Relaxed structures from a DFT study of S on Mo's site in free-standing monolayer MoS2 (2H) under 4% biaxial tension

They can include metastable forms and reference structures, such as a clean host or a free molecule. Learned potentials proposed many of the starting structures, and made any amorphous part.

A slab (Mo35S73, charge +2), relaxed in r2SCAN+rVV10:
108
Lattice="19.7951 0 0 -9.8976 17.1431 0 0 0 19" pbc="T T F"
S 3.351 1.934 7.982
S 6.629 1.92 7.983
S 9.914 1.912 7.987
S 13.209 1.904 7.989
S 16.526 1.871 8.005
S -0.017 2.071 7.979
S -1.651 4.835 7.98
S 1.677 4.819 7.974
S 4.978 4.78 7.983
S 8.27 4.774 7.987
S 11.564 4.768 7.987
S 14.86 4.761 7.989
S -3.299 7.638 7.98
S 0.004 7.641 7.979
S 3.305 7.627 7.982
S 6.613 7.629 7.987
S 9.912 7.629 7.987
S 13.205 7.623 7.988
S -4.932 10.466 7.98
S -1.652 10.475 7.982
S 1.634 10.469 7.982
S 4.925 10.454 7.982
S 8.254 10.485 7.989
S 11.554 10.487 7.989
S -6.536 13.295 7.981
S -3.279 13.326 7.98
S -0.014 13.323 7.982
S 3.253 13.306 7.982
S 6.521 13.273 7.983
S 9.884 13.374 8.006
S -8.116 16.093 7.981
S 8.039 16.068 7.974
S -4.886 16.186 7.975
S -1.64 16.191 7.982
S 1.619 16.181 7.982
S 4.859 16.152 7.983
Mo 6.629 0.009 9.5
Mo 9.893 0.002 9.5
S 0.796 0.454 9.5
Mo -1.644 2.948 9.498
Mo 4.993 2.882 9.5
Mo 8.273 2.868 9.5
Mo 11.564 2.864 9.5
Mo 14.864 2.85 9.499
Mo 1.68 2.954 9.5
Mo 3.323 5.737 9.5
Mo 6.621 5.729 9.5
Mo 9.916 5.724 9.5
Mo 13.211 5.717 9.5
Mo -3.302 5.751 9.499
Mo 0.015 5.757 9.499
Mo -4.942 8.575 9.5
Mo -1.649 8.579 9.5
Mo 1.65 8.577 9.5
Mo 4.949 8.565 9.5
Mo 8.263 8.581 9.5
Mo 11.558 8.581 9.5
Mo -6.567 11.406 9.5
Mo -3.292 11.425 9.5
Mo -0.011 11.422 9.5
Mo 3.274 11.409 9.5
Mo 6.565 11.392 9.499
Mo 9.901 11.445 9.5
Mo -8.168 14.242 9.499
Mo 4.88 14.245 9.5
Mo -4.905 14.278 9.5
Mo -1.645 14.283 9.5
Mo 1.621 14.273 9.5
Mo 8.139 14.258 9.5
Mo -6.5 17.121 9.5
Mo 3.251 17.131 9.5
Mo 6.522 17.06 9.499
S 3.351 1.935 11.018
S 6.629 1.92 11.017
S 9.915 1.912 11.013
S 13.209 1.904 11.01
S 16.528 1.872 10.992
S -0.016 2.07 11.019
S -1.651 4.834 11.018
S 1.677 4.819 11.025
S 4.978 4.78 11.017
S 8.27 4.774 11.013
S 11.564 4.768 11.012
S 14.861 4.761 11.01
S -3.299 7.637 11.02
S 0.004 7.64 11.02
S 3.305 7.627 11.018
S 6.613 7.629 11.012
S 9.912 7.629 11.012
S 13.205 7.623 11.012
S -4.933 10.466 11.02
S -1.652 10.475 11.018
S 1.634 10.469 11.018
S 4.925 10.454 11.017
S 8.254 10.485 11.01
S 11.554 10.487 11.011
S -6.537 13.295 11.018
S -3.279 13.326 11.02
S -0.014 13.323 11.018
S 3.253 13.306 11.018
S 6.521 13.274 11.016
S 9.884 13.374 10.993
S -8.116 16.094 11.018
S 8.037 16.068 11.025
S -4.886 16.186 11.026
S -1.64 16.191 11.018
S 1.62 16.181 11.018
S 4.86 16.152 11.016

A slab (Mo35S73, charge +2, net moment 2 μB), relaxed in r2SCAN+rVV10:
108
Lattice="19.7951 0 0 -9.8976 17.1431 0 0 0 19" pbc="T T F"
S 3.356 1.937 7.978
S 6.628 1.919 7.981
S 9.905 1.912 7.983
S 13.188 1.909 7.987
S 16.491 1.898 7.997
S -0.023 2.072 7.984
S -1.659 4.836 7.983
S 1.678 4.818 7.974
S 4.976 4.78 7.982
S 8.265 4.771 7.984
S 11.553 4.768 7.984
S 14.845 4.769 7.985
S -3.303 7.638 7.98
S 0.004 7.64 7.98
S 3.305 7.626 7.981
S 6.609 7.621 7.983
S 9.906 7.621 7.984
S 13.199 7.62 7.985
S 4.927 10.449 7.978
S -4.934 10.463 7.98
S -1.65 10.476 7.983
S 1.639 10.471 7.981
S 8.248 10.466 7.987
S 11.553 10.471 7.985
S -6.539 13.288 7.983
S -3.279 13.327 7.98
S -0.009 13.327 7.981
S 3.261 13.311 7.981
S 6.523 13.262 7.97
S 9.889 13.332 7.997
S -8.114 16.087 7.984
S -4.885 16.187 7.974
S -1.64 16.192 7.981
S 1.616 16.185 7.978
S 4.849 16.16 7.97
S 8.128 16.121 8.137
Mo 6.629 0.008 9.501
Mo 9.89 0.005 9.501
S 0.802 0.462 9.502
Mo 4.994 2.883 9.501
Mo 8.267 2.868 9.501
Mo 11.548 2.865 9.501
Mo 14.843 2.862 9.501
Mo -1.66 2.951 9.501
Mo 1.688 2.953 9.501
Mo 3.322 5.736 9.501
Mo 6.618 5.725 9.501
Mo 9.909 5.72 9.501
Mo 13.2 5.718 9.501
Mo -3.312 5.752 9.502
Mo 0.014 5.753 9.502
Mo -4.946 8.573 9.502
Mo -1.65 8.579 9.502
Mo 1.652 8.577 9.501
Mo 4.949 8.562 9.501
Mo 8.256 8.568 9.501
Mo 11.552 8.571 9.501
Mo -6.572 11.399 9.502
Mo -3.293 11.424 9.502
Mo -0.006 11.425 9.501
Mo 3.281 11.41 9.501
Mo 6.565 11.384 9.5
Mo 9.9 11.422 9.501
Mo -8.172 14.228 9.501
Mo 8.143 14.173 9.499
Mo -4.908 14.278 9.502
Mo -1.643 14.284 9.501
Mo 1.625 14.279 9.501
Mo 4.894 14.254 9.5
Mo -6.495 17.128 9.501
Mo 3.245 17.136 9.501
Mo 6.448 17.108 9.499
S 8.131 16.122 10.858
S 3.356 1.937 11.023
S 6.628 1.92 11.021
S 9.905 1.912 11.019
S 13.188 1.909 11.015
S 16.491 1.896 11.004
S -0.022 2.07 11.018
S -1.659 4.835 11.02
S 1.678 4.817 11.029
S 4.977 4.78 11.021
S 8.265 4.771 11.018
S 11.553 4.767 11.018
S 14.845 4.769 11.017
S -3.303 7.638 11.024
S 0.004 7.639 11.023
S 3.305 7.626 11.022
S 6.609 7.621 11.019
S 9.905 7.621 11.018
S 13.199 7.62 11.018
S 4.927 10.45 11.023
S -4.934 10.463 11.024
S -1.649 10.476 11.021
S 1.64 10.472 11.022
S 8.247 10.466 11.015
S 11.553 10.471 11.017
S -6.54 13.288 11.02
S -3.279 13.327 11.023
S -0.009 13.327 11.022
S 3.262 13.312 11.02
S 6.523 13.263 11.03
S 9.888 13.332 11.005
S -8.116 16.089 11.018
S -4.885 16.187 11.029
S -1.64 16.192 11.022
S 1.616 16.185 11.023
S 4.851 16.16 11.03

A slab (Mo35S73, charge +1, net moment 1 μB), relaxed in r2SCAN+rVV10:
108
Lattice="19.7951 0 0 -9.8976 17.1431 0 0 0 19" pbc="T T F"
S 3.358 1.938 7.979
S 6.632 1.921 7.981
S 9.907 1.913 7.98
S 13.186 1.91 7.985
S 16.49 1.898 7.998
S -0.023 2.076 7.984
S -1.66 4.84 7.984
S 1.68 4.821 7.974
S 4.979 4.783 7.981
S 8.267 4.773 7.981
S 11.554 4.768 7.981
S 14.844 4.771 7.983
S -3.303 7.64 7.978
S 0.005 7.643 7.978
S 3.306 7.629 7.979
S 6.61 7.622 7.981
S 9.907 7.621 7.981
S 13.199 7.62 7.982
S 4.926 10.449 7.976
S -4.932 10.462 7.977
S -1.648 10.477 7.98
S 1.64 10.472 7.978
S 8.247 10.463 7.985
S 11.555 10.468 7.983
S -6.537 13.286 7.984
S -3.276 13.325 7.978
S -0.008 13.326 7.978
S 3.26 13.31 7.977
S 6.521 13.26 7.97
S 9.889 13.329 7.997
S -8.112 16.087 7.986
S -4.88 16.186 7.973
S -1.636 16.191 7.979
S 1.615 16.184 7.976
S 4.847 16.159 7.969
S 8.129 16.121 8.136
Mo 6.633 0.007 9.502
Mo 9.892 0.004 9.501
S 0.804 0.462 9.503
Mo 4.997 2.884 9.502
Mo 8.27 2.869 9.502
Mo 11.548 2.865 9.501
Mo 14.842 2.863 9.501
Mo -1.661 2.955 9.502
Mo 1.688 2.955 9.501
Mo 3.323 5.739 9.502
Mo 6.62 5.726 9.502
Mo 9.91 5.721 9.502
Mo 13.199 5.719 9.502
Mo -3.313 5.755 9.502
Mo 0.015 5.758 9.502
Mo -4.944 8.574 9.502
Mo -1.649 8.582 9.502
Mo 1.652 8.579 9.502
Mo 4.95 8.563 9.502
Mo 8.256 8.567 9.501
Mo 11.553 8.57 9.502
Mo -6.57 11.397 9.502
Mo -3.29 11.424 9.502
Mo -0.004 11.426 9.501
Mo 3.28 11.411 9.501
Mo 6.564 11.382 9.501
Mo 9.901 11.421 9.501
Mo -8.171 14.226 9.502
Mo 8.142 14.172 9.5
Mo -4.904 14.277 9.502
Mo -1.641 14.284 9.501
Mo 1.625 14.277 9.501
Mo 4.892 14.252 9.5
Mo -6.491 17.127 9.501
Mo 3.243 17.137 9.501
Mo 6.447 17.105 9.5
S 8.131 16.122 10.859
S 3.358 1.938 11.023
S 6.632 1.921 11.022
S 9.907 1.913 11.022
S 13.186 1.91 11.017
S 16.489 1.898 11.004
S -0.022 2.072 11.019
S -1.66 4.84 11.02
S 1.68 4.82 11.03
S 4.98 4.782 11.022
S 8.268 4.772 11.022
S 11.553 4.768 11.022
S 14.843 4.771 11.02
S -3.303 7.641 11.026
S 0.005 7.643 11.026
S 3.307 7.629 11.025
S 6.61 7.622 11.022
S 9.906 7.621 11.022
S 13.199 7.62 11.021
S 4.926 10.45 11.026
S -4.932 10.462 11.026
S -1.647 10.477 11.024
S 1.64 10.473 11.025
S 8.247 10.464 11.017
S 11.554 10.469 11.02
S -6.537 13.286 11.02
S -3.275 13.326 11.025
S -0.007 13.327 11.025
S 3.26 13.311 11.024
S 6.521 13.261 11.031
S 9.888 13.329 11.005
S -8.115 16.089 11.017
S -4.881 16.186 11.03
S -1.636 16.191 11.024
S 1.616 16.184 11.026
S 4.848 16.159 11.031

A slab (Mo35S73, charge +1, net moment 1 μB), relaxed in r2SCAN+rVV10:
108
Lattice="19.7951 0 0 -9.8976 17.1431 0 0 0 19" pbc="T T F"
S 3.351 1.934 7.982
S 6.63 1.92 7.982
S 9.914 1.912 7.985
S 13.206 1.904 7.987
S 16.522 1.872 8.007
S -0.019 2.07 7.982
S -1.654 4.837 7.982
S 1.677 4.821 7.974
S 4.978 4.781 7.982
S 8.27 4.774 7.984
S 11.562 4.768 7.985
S 14.857 4.762 7.987
S -3.301 7.639 7.978
S 0.004 7.643 7.978
S 3.305 7.629 7.98
S 6.613 7.629 7.985
S 9.911 7.628 7.985
S 13.203 7.622 7.985
S -4.932 10.464 7.978
S -1.651 10.475 7.98
S 1.635 10.47 7.979
S 4.925 10.454 7.98
S 8.253 10.484 7.987
S 11.553 10.485 7.987
S -6.535 13.291 7.982
S -3.276 13.324 7.978
S -0.012 13.323 7.979
S 3.252 13.306 7.978
S 6.518 13.272 7.982
S 9.882 13.371 8.007
S -8.115 16.09 7.982
S 8.038 16.069 7.974
S -4.883 16.184 7.974
S -1.638 16.19 7.98
S 1.619 16.18 7.98
S 4.855 16.151 7.982
Mo 6.631 0.007 9.5
Mo 9.893 0.002 9.5
S 0.796 0.458 9.5
Mo 4.993 2.882 9.5
Mo 8.273 2.869 9.5
Mo 11.562 2.864 9.5
Mo 14.862 2.851 9.5
Mo -1.648 2.95 9.5
Mo 1.679 2.955 9.5
Mo 3.322 5.738 9.5
Mo 6.622 5.729 9.5
Mo 9.916 5.724 9.5
Mo 13.209 5.717 9.5
Mo -3.305 5.753 9.5
Mo 0.015 5.76 9.5
Mo -4.942 8.575 9.5
Mo -1.649 8.581 9.5
Mo 1.65 8.579 9.5
Mo 4.949 8.566 9.5
Mo 8.261 8.58 9.5
Mo 11.556 8.579 9.5
Mo -6.567 11.404 9.5
Mo -3.291 11.424 9.5
Mo -0.01 11.423 9.5
Mo 3.273 11.41 9.5
Mo 6.563 11.39 9.5
Mo 9.9 11.445 9.5
Mo -8.167 14.239 9.5
Mo 4.877 14.244 9.5
Mo -4.901 14.276 9.5
Mo -1.643 14.282 9.5
Mo 1.621 14.272 9.5
Mo 8.134 14.259 9.5
Mo -6.498 17.118 9.5
Mo 3.249 17.131 9.5
Mo 6.519 17.056 9.5
S 3.351 1.934 11.018
S 6.63 1.92 11.018
S 9.914 1.912 11.015
S 13.206 1.904 11.013
S 16.523 1.872 10.993
S -0.019 2.07 11.018
S -1.653 4.837 11.018
S 1.677 4.821 11.026
S 4.978 4.781 11.018
S 8.27 4.774 11.016
S 11.562 4.768 11.015
S 14.857 4.762 11.013
S -3.301 7.639 11.022
S 0.004 7.643 11.022
S 3.305 7.629 11.02
S 6.613 7.629 11.015
S 9.911 7.628 11.015
S 13.203 7.622 11.015
S -4.932 10.464 11.022
S -1.651 10.475 11.02
S 1.635 10.47 11.021
S 4.925 10.454 11.02
S 8.253 10.484 11.013
S 11.553 10.485 11.013
S -6.535 13.292 11.018
S -3.276 13.324 11.022
S -0.013 13.323 11.021
S 3.252 13.305 11.022
S 6.518 13.272 11.018
S 9.882 13.371 10.994
S -8.114 16.091 11.018
S 8.04 16.07 11.025
S -4.883 16.184 11.026
S -1.638 16.19 11.02
S 1.619 16.18 11.02
S 4.856 16.151 11.018

A slab (Mo35S73, charge +1, net moment 3 μB), relaxed in r2SCAN+rVV10:
108
Lattice="19.7951 0 0 -9.8976 17.1431 0 0 0 19" pbc="T T F"
S 3.364 1.942 7.972
S 6.635 1.922 7.978
S 9.907 1.913 7.978
S 13.185 1.91 7.983
S 16.487 1.898 7.998
S 0.001 2.069 7.96
S -1.651 4.829 7.975
S 1.685 4.815 7.977
S 4.983 4.784 7.978
S 8.27 4.774 7.978
S 11.556 4.769 7.98
S 14.845 4.771 7.981
S -3.3 7.635 7.977
S 0.005 7.64 7.977
S 3.307 7.629 7.976
S 6.611 7.622 7.978
S 9.909 7.622 7.98
S 13.203 7.622 7.98
S 4.926 10.449 7.975
S -4.936 10.466 7.977
S -1.649 10.476 7.978
S 1.639 10.471 7.976
S 8.247 10.462 7.983
S 11.555 10.469 7.981
S -6.54 13.297 7.973
S -3.279 13.327 7.977
S -0.009 13.326 7.976
S 3.261 13.311 7.978
S 6.518 13.261 7.962
S 9.885 13.327 7.998
S -8.106 16.108 7.961
S -4.885 16.194 7.976
S -1.637 16.192 7.976
S 1.615 16.184 7.975
S 4.847 16.157 7.962
S 8.132 16.122 8.131
Mo 3.399 0.002 9.499
Mo 6.636 0.012 9.499
Mo 9.892 0.004 9.499
S 0.778 0.438 9.502
Mo 1.701 2.942 9.499
Mo 4.999 2.886 9.499
Mo 8.271 2.871 9.499
Mo 11.548 2.865 9.499
Mo 14.839 2.865 9.5
Mo -1.665 2.96 9.5
Mo -3.306 5.744 9.5
Mo 3.329 5.74 9.5
Mo 6.623 5.726 9.499
Mo 9.912 5.722 9.5
Mo 13.202 5.721 9.5
Mo 0.017 5.75 9.5
Mo -4.943 8.574 9.5
Mo -1.649 8.58 9.5
Mo 1.652 8.578 9.5
Mo 4.95 8.563 9.499
Mo 8.255 8.567 9.5
Mo 11.556 8.571 9.5
Mo -6.576 11.407 9.5
Mo -3.291 11.425 9.5
Mo -0.005 11.425 9.5
Mo 3.28 11.409 9.499
Mo 6.565 11.384 9.499
Mo 9.9 11.416 9.5
Mo -8.166 14.216 9.5
Mo 8.127 14.153 9.499
Mo -4.909 14.282 9.5
Mo -1.643 14.285 9.499
Mo 1.623 14.278 9.499
Mo 4.896 14.255 9.499
Mo 3.244 17.135 9.499
Mo 6.424 17.106 9.499
S 8.132 16.122 10.866
S 3.365 1.943 11.025
S 6.635 1.923 11.021
S 9.907 1.913 11.02
S 13.185 1.909 11.016
S 16.487 1.898 11.001
S 0.002 2.067 11.04
S -1.651 4.829 11.025
S 1.685 4.815 11.022
S 4.983 4.784 11.021
S 8.27 4.774 11.02
S 11.556 4.769 11.019
S 14.845 4.771 11.019
S -3.3 7.635 11.023
S 0.005 7.64 11.023
S 3.307 7.629 11.023
S 6.611 7.622 11.021
S 9.908 7.621 11.019
S 13.202 7.622 11.02
S 4.926 10.449 11.024
S -4.936 10.466 11.023
S -1.649 10.476 11.022
S 1.639 10.472 11.023
S 8.247 10.462 11.017
S 11.554 10.469 11.019
S -6.54 13.297 11.026
S -3.279 13.328 11.022
S -0.009 13.326 11.023
S 3.261 13.311 11.02
S 6.518 13.261 11.037
S 9.885 13.327 11.001
S -8.107 16.11 11.038
S -4.885 16.194 11.023
S -1.637 16.192 11.023
S 1.615 16.184 11.024
S 4.847 16.157 11.036

A slab (Mo35S73), relaxed in r2SCAN+rVV10:
108
Lattice="19.7951 0 0 -9.8976 17.1431 0 0 0 19" pbc="T T F"
S 3.35 1.934 7.982
S 6.632 1.92 7.982
S 9.914 1.911 7.982
S 13.203 1.903 7.984
S 16.518 1.871 8.006
S -0.022 2.07 7.982
S -1.657 4.84 7.983
S 1.676 4.824 7.974
S 4.979 4.782 7.982
S 8.27 4.774 7.981
S 11.56 4.767 7.981
S 14.853 4.761 7.985
S -3.303 7.639 7.976
S 0.003 7.646 7.976
S 3.306 7.631 7.978
S 6.613 7.629 7.982
S 9.909 7.627 7.982
S 13.201 7.621 7.982
S -4.932 10.462 7.976
S -1.65 10.475 7.978
S 1.635 10.472 7.976
S 4.923 10.454 7.977
S 8.251 10.482 7.984
S 11.551 10.481 7.985
S -6.534 13.287 7.983
S -3.274 13.322 7.976
S -0.011 13.323 7.976
S 3.25 13.305 7.973
S 6.514 13.269 7.98
S 9.879 13.368 8.006
S -8.115 16.087 7.982
S 4.852 16.149 7.98
S 8.039 16.069 7.972
S -4.881 16.182 7.974
S -1.636 16.189 7.979
S 1.619 16.179 7.977
Mo 6.632 0.006 9.5
Mo 9.894 0.001 9.5
S 0.795 0.458 9.5
Mo 14.86 2.849 9.5
Mo 4.993 2.882 9.5
Mo 8.273 2.869 9.5
Mo 11.56 2.862 9.5
Mo -1.652 2.951 9.5
Mo 1.676 2.958 9.5
Mo 3.322 5.741 9.5
Mo 6.622 5.729 9.5
Mo 9.914 5.723 9.5
Mo 13.205 5.716 9.5
Mo -3.309 5.754 9.5
Mo 0.015 5.763 9.5
Mo -4.943 8.574 9.5
Mo -1.65 8.582 9.5
Mo 1.649 8.581 9.5
Mo 4.948 8.567 9.5
Mo 8.259 8.579 9.5
Mo 11.554 8.577 9.5
Mo -6.568 11.4 9.5
Mo -3.29 11.422 9.5
Mo -0.008 11.423 9.5
Mo 3.272 11.411 9.5
Mo 6.561 11.388 9.5
Mo 9.898 11.443 9.5
Mo -8.168 14.235 9.5
Mo 4.873 14.242 9.5
Mo -4.899 14.273 9.5
Mo -1.641 14.28 9.5
Mo 1.621 14.271 9.5
Mo 8.128 14.259 9.5
Mo -6.499 17.115 9.5
Mo 3.246 17.131 9.5
Mo 6.516 17.052 9.5
S 3.35 1.934 11.018
S 6.631 1.92 11.018
S 9.914 1.911 11.018
S 13.203 1.903 11.016
S 16.518 1.871 10.994
S -0.022 2.07 11.017
S -1.657 4.839 11.017
S 1.676 4.824 11.026
S 4.979 4.782 11.018
S 8.27 4.774 11.019
S 11.56 4.767 11.019
S 14.853 4.761 11.015
S -3.303 7.639 11.024
S 0.004 7.646 11.024
S 3.306 7.631 11.022
S 6.613 7.629 11.018
S 9.909 7.627 11.019
S 13.201 7.621 11.018
S -4.932 10.462 11.024
S -1.65 10.475 11.023
S 1.635 10.472 11.024
S 4.923 10.454 11.024
S 8.25 10.482 11.016
S 11.551 10.481 11.016
S -6.534 13.288 11.017
S -3.274 13.322 11.024
S -0.011 13.323 11.024
S 3.25 13.305 11.027
S 6.514 13.269 11.02
S 9.88 13.368 10.994
S -8.115 16.087 11.017
S 4.851 16.149 11.02
S 8.039 16.069 11.028
S -4.881 16.182 11.026
S -1.636 16.189 11.022
S 1.618 16.179 11.024

A slab (Mo35S73, net moment 2 μB), relaxed in r2SCAN+rVV10:
108
Lattice="19.7951 0 0 -9.8976 17.1431 0 0 0 19" pbc="T T F"
S 8.007 16.05 7.943
S 3.36 1.94 7.98
S 6.637 1.924 7.983
S 9.917 1.914 7.983
S 13.207 1.905 7.983
S 16.527 1.862 8.01
S 0.01 2.059 7.96
S -1.643 4.833 7.975
S 1.684 4.814 7.984
S 4.986 4.785 7.984
S 8.276 4.777 7.983
S 11.566 4.769 7.983
S 14.861 4.757 7.986
S -3.299 7.634 7.98
S 0.006 7.642 7.98
S 3.307 7.629 7.98
S 6.616 7.63 7.983
S 9.914 7.63 7.983
S 13.206 7.623 7.983
S -4.935 10.468 7.98
S -1.652 10.475 7.979
S 1.633 10.469 7.978
S 4.922 10.451 7.977
S 8.253 10.482 7.983
S 11.551 10.489 7.986
S -6.533 13.302 7.973
S -3.277 13.327 7.979
S -0.015 13.323 7.977
S 3.244 13.301 7.972
S 6.508 13.265 7.981
S 9.875 13.378 8.01
S -8.114 16.122 7.962
S 4.845 16.146 7.981
S -4.888 16.195 7.982
S -1.637 16.193 7.98
S 1.616 16.18 7.977
Mo 3.392 0 9.504
Mo 6.636 0.013 9.503
Mo 9.894 0.003 9.501
S 0.752 0.428 9.508
Mo 14.863 2.846 9.501
Mo 1.696 2.938 9.504
Mo 4.999 2.886 9.504
Mo 8.278 2.873 9.502
Mo 11.564 2.863 9.501
Mo -1.645 2.964 9.503
Mo -3.297 5.743 9.502
Mo 3.33 5.74 9.504
Mo 6.628 5.731 9.502
Mo 9.92 5.726 9.501
Mo 13.213 5.718 9.501
Mo 0.019 5.756 9.504
Mo -4.94 8.576 9.501
Mo -1.648 8.58 9.502
Mo 1.651 8.578 9.502
Mo 4.95 8.566 9.501
Mo 8.262 8.581 9.501
Mo 11.559 8.581 9.501
Mo -6.572 11.415 9.501
Mo -3.291 11.425 9.502
Mo -0.011 11.423 9.501
Mo 3.27 11.408 9.5
Mo 6.561 11.384 9.5
Mo 9.896 11.446 9.5
Mo -8.152 14.23 9.502
Mo 4.866 14.237 9.499
Mo -4.904 14.282 9.502
Mo -1.644 14.284 9.501
Mo 1.617 14.27 9.5
Mo 8.113 14.253 9.5
Mo 6.504 17.043 9.5
Mo 3.244 17.132 9.5
S 3.361 1.941 11.028
S 6.638 1.924 11.023
S 9.918 1.914 11.02
S 13.206 1.904 11.017
S 16.525 1.861 10.992
S 0.01 2.056 11.048
S -1.644 4.833 11.031
S 1.684 4.814 11.024
S 4.987 4.786 11.023
S 8.277 4.778 11.021
S 11.567 4.769 11.019
S 14.86 4.757 11.017
S -3.299 7.634 11.024
S 0.006 7.643 11.026
S 3.308 7.63 11.025
S 6.617 7.631 11.02
S 9.914 7.631 11.019
S 13.206 7.623 11.019
S -4.935 10.468 11.023
S -1.652 10.475 11.024
S 1.633 10.47 11.025
S 4.923 10.452 11.023
S 8.252 10.483 11.017
S 11.55 10.488 11.016
S -6.533 13.302 11.032
S -3.276 13.327 11.024
S -0.014 13.323 11.024
S 3.245 13.302 11.027
S 6.507 13.264 11.018
S 9.874 13.377 10.992
S -8.118 16.123 11.044
S 4.846 16.145 11.018
S -4.887 16.194 11.024
S -1.636 16.192 11.024
S 1.616 16.18 11.023
S 8.007 16.048 11.057

A slab (Mo35S73, charge +1, net moment 1 μB), relaxed in HSE06:
108
Lattice="19.6581 0 0 -9.829 17.0244 0 0 0 19" pbc="T T F"
S 3.34 1.929 7.985
S 6.589 1.909 7.988
S 9.841 1.901 7.988
S 13.098 1.898 7.993
S 16.378 1.886 8.005
S -0.016 2.061 7.999
S 8.213 4.741 7.988
S 11.476 4.737 7.988
S 14.744 4.74 7.991
S -1.645 4.81 7.99
S 1.672 4.794 7.979
S 4.948 4.752 7.988
S -3.277 7.59 7.984
S 0.007 7.593 7.985
S 3.285 7.579 7.986
S 6.567 7.571 7.988
S 9.841 7.569 7.988
S 13.111 7.569 7.99
S -4.895 10.392 7.984
S -1.635 10.407 7.987
S 1.63 10.402 7.985
S 4.892 10.377 7.982
S 8.192 10.392 7.993
S 11.478 10.397 7.991
S -6.489 13.196 7.99
S -3.251 13.235 7.985
S -0.006 13.235 7.985
S 3.238 13.219 7.985
S 6.474 13.165 7.976
S 9.821 13.237 8.004
S -8.058 15.985 8.002
S 4.81 16.047 7.976
S -4.843 16.076 7.979
S -1.623 16.079 7.986
S 1.604 16.072 7.983
S 8.069 16.007 8.149
Mo 6.589 0.008 9.5
Mo 9.825 0.005 9.5
S 0.807 0.46 9.501
Mo 11.47 2.847 9.5
Mo 14.743 2.845 9.5
Mo -1.644 2.936 9.5
Mo 1.683 2.942 9.499
Mo 4.966 2.867 9.5
Mo 8.215 2.85 9.5
Mo -3.286 5.718 9.501
Mo 0.019 5.72 9.501
Mo 3.301 5.702 9.5
Mo 6.576 5.688 9.5
Mo 9.844 5.683 9.5
Mo 13.11 5.68 9.501
Mo -4.906 8.517 9.501
Mo -1.635 8.524 9.501
Mo 1.642 8.523 9.501
Mo 4.917 8.506 9.5
Mo 8.201 8.508 9.5
Mo 11.475 8.512 9.501
Mo -6.521 11.32 9.501
Mo -3.265 11.347 9.501
Mo -0.002 11.349 9.501
Mo 3.258 11.333 9.5
Mo 6.517 11.302 9.5
Mo 9.835 11.342 9.5
Mo -8.113 14.13 9.5
Mo 8.084 14.069 9.5
Mo -4.868 14.182 9.501
Mo -1.627 14.185 9.501
Mo 1.615 14.179 9.5
Mo 4.858 14.154 9.5
Mo -6.439 17.012 9.5
Mo 3.22 17.017 9.5
Mo 6.399 16.986 9.5
S 8.07 16.007 10.849
S 3.341 1.93 11.014
S 6.589 1.909 11.012
S 9.841 1.901 11.013
S 13.097 1.898 11.008
S 16.378 1.886 10.995
S -0.015 2.058 11
S 8.213 4.741 11.012
S 11.476 4.736 11.013
S 14.744 4.74 11.011
S -1.645 4.809 11.011
S 1.672 4.793 11.021
S 4.948 4.752 11.012
S -3.277 7.59 11.018
S 0.008 7.593 11.016
S 3.285 7.579 11.015
S 6.567 7.571 11.013
S 9.84 7.569 11.013
S 13.111 7.569 11.012
S -4.895 10.392 11.018
S -1.634 10.407 11.015
S 1.63 10.402 11.017
S 4.892 10.377 11.018
S 8.192 10.392 11.008
S 11.477 10.397 11.01
S -6.49 13.197 11.011
S -3.251 13.236 11.016
S -0.006 13.235 11.017
S 3.239 13.219 11.015
S 6.474 13.165 11.024
S 9.821 13.237 10.997
S -8.061 15.987 10.997
S 4.811 16.047 11.024
S -4.843 16.076 11.022
S -1.623 16.08 11.015
S 1.605 16.072 11.018
